Relaxed structures: Im-3m V(110) on I4/mcm Fe2B(101)

8 cells of V(110) on 3 of Fe2B(101), with [1-13] along [010]; the film is strained by +4.6% and −4.1% in the plane and +0.6% along its normal. The learned potential PET-MAD placed the film on the substrate, for up to three pairs of terminations. DFT then relaxed up to 6 Å on each side of the interface, with the rest of the substrate held and the rest of the film rigid, and the same atoms of each slab alone.

The interface (B21Fe42V48), relaxed in r2SCAN+rVV10:
111
Lattice="-3.0969 4.028 0 -6.3102 -8.0561 0 0 0 35.84" pbc="T T F"
Fe -8.734 -4.581 6.709
Fe -4.566 -4.581 6.709
Fe -3.494 -0.553 6.709
B -7.684 -2.703 6.978
B -3.516 -2.703 6.978
B -2.445 1.325 6.978
Fe -6.671 -6.2 7.248
Fe -5.6 -2.171 7.248
Fe -4.529 1.857 7.248
Fe -6.671 -4.059 8.333
Fe -5.6 -0.031 8.333
Fe -1.432 -0.031 8.333
B -8.755 -3.527 8.603
B -4.587 -3.527 8.603
B -3.516 0.501 8.603
Fe -4.609 -5.678 8.872
Fe -3.538 -1.649 8.872
Fe -2.467 2.379 8.872
Fe -6.708 -6.228 9.958
Fe -5.637 -2.2 9.958
Fe -4.566 1.828 9.958
B -5.658 -4.35 10.227
B -4.587 -0.322 10.227
B -0.419 -0.322 10.227
Fe -7.742 -3.818 10.497
Fe -3.574 -3.819 10.497
Fe -2.503 0.21 10.497
Fe -4.645 -5.706 11.582
Fe -3.574 -1.678 11.582
Fe -2.503 2.351 11.582
B -6.729 -5.174 11.852
B -5.658 -1.146 11.852
B -1.49 -1.146 11.852
Fe -6.748 -7.322 12.109
Fe -5.671 -3.297 12.119
Fe -4.605 0.736 12.119
Fe -7.775 -3.835 13.201
Fe -3.602 -3.844 13.21
Fe -2.541 0.178 13.194
B -7.805 -5.984 13.46
B -6.717 -1.961 13.479
B -2.57 -1.972 13.508
Fe -3.589 2.604 13.739
Fe -5.707 -5.462 13.75
Fe -4.642 -1.416 13.751
Fe -6.789 -7.347 14.774
Fe -5.683 -3.324 14.792
Fe -4.627 0.71 14.835
B -2.559 1.288 15.013
B -7.804 -2.785 15.098
B -3.634 -2.767 15.097
Fe -7.783 -4.945 15.367
Fe -6.72 -0.916 15.403
Fe -2.6 -0.877 15.407
Fe -5.735 -5.529 16.526
Fe -3.585 2.646 16.493
B -8.84 -3.564 16.605
Fe -4.658 -1.464 16.562
B -4.655 -3.651 16.745
B -3.639 0.423 16.832
Fe -1.608 1.024 16.834
Fe -6.691 -3.108 16.873
Fe -2.605 -3.046 16.913
V -7.923 -4.651 18.374
V -2.48 -0.926 18.396
V -6.672 -1.671 18.636
V -6.682 -7.054 18.677
V -3.251 1.728 18.697
V -5.688 -4.56 18.764
V -4.203 -2.727 18.779
V -4.832 0.041 18.846
V -5.245 -6.463 20.736
V -7.543 -5.553 20.79
V -2.077 -2.404 20.815
V -0.452 -0.547 20.773
V -2.775 0.509 20.794
V -3.739 -4.351 20.852
V -6.08 -3.359 20.866
V -4.462 -1.366 20.854
V -7.962 -3.975 22.945
V -4.057 -2.875 22.948
V -2.43 -0.93 22.945
V -4.804 0.086 22.944
V -0.857 1.073 22.919
V -3.197 2.065 22.924
V -5.636 -4.947 22.96
V -6.431 -1.907 22.952
V -5.236 -6.463 25.099
V -7.573 -5.456 25.099
V -3.658 -4.449 25.099
V -5.995 -3.442 25.099
V -2.081 -2.435 25.099
V -4.418 -1.428 25.099
V -0.503 -0.421 25.099
V -2.84 0.586 25.099
V -5.616 -4.951 27.249
V -7.953 -3.944 27.249
V -4.038 -2.937 27.249
V -6.375 -1.93 27.249
V -2.461 -0.923 27.249
V -4.798 0.084 27.249
V -0.883 1.091 27.249
V -3.22 2.098 27.249
V -5.236 -6.458 29.223
V -7.573 -5.451 29.223
V -3.658 -4.444 29.223
V -5.996 -3.437 29.223
V -2.081 -2.43 29.223
V -4.418 -1.423 29.223
V -0.503 -0.415 29.223
V -2.841 0.592 29.223

The strained slab of Im-3m V(110) alone (V48), relaxed in r2SCAN+rVV10:
48
Lattice="-3.0969 4.028 0 -6.3102 -8.0561 0 0 0 24" pbc="T T F"
V -5.628 -4.926 6.825
V -7.965 -3.919 6.825
V -4.051 -2.912 6.825
V -6.388 -1.905 6.825
V -2.473 -0.898 6.825
V -4.81 0.109 6.825
V -0.895 1.116 6.825
V -3.233 2.123 6.825
V -5.248 -6.436 8.817
V -7.586 -5.429 8.817
V -3.671 -4.422 8.817
V -6.008 -3.415 8.817
V -2.093 -2.408 8.817
V -4.431 -1.401 8.817
V -0.516 -0.394 8.817
V -2.853 0.613 8.817
V -5.629 -4.925 10.96
V -7.966 -3.918 10.96
V -4.052 -2.911 10.96
V -6.389 -1.904 10.96
V -2.474 -0.897 10.96
V -4.811 0.11 10.96
V -0.896 1.117 10.96
V -3.234 2.124 10.96
V -5.25 -6.435 13.052
V -7.588 -5.428 13.052
V -3.673 -4.421 13.052
V -6.01 -3.414 13.052
V -2.095 -2.407 13.052
V -4.433 -1.4 13.052
V -0.518 -0.393 13.052
V -2.855 0.614 13.052
V -5.63 -4.923 15.202
V -7.968 -3.916 15.202
V -4.053 -2.909 15.202
V -6.39 -1.902 15.202
V -2.475 -0.895 15.202
V -4.813 0.112 15.202
V -0.898 1.119 15.202
V -3.235 2.126 15.202
V -5.251 -6.429 17.176
V -7.588 -5.422 17.176
V -3.673 -4.415 17.176
V -6.011 -3.408 17.176
V -2.096 -2.401 17.176
V -4.433 -1.394 17.176
V -0.518 -0.387 17.176
V -2.855 0.62 17.176
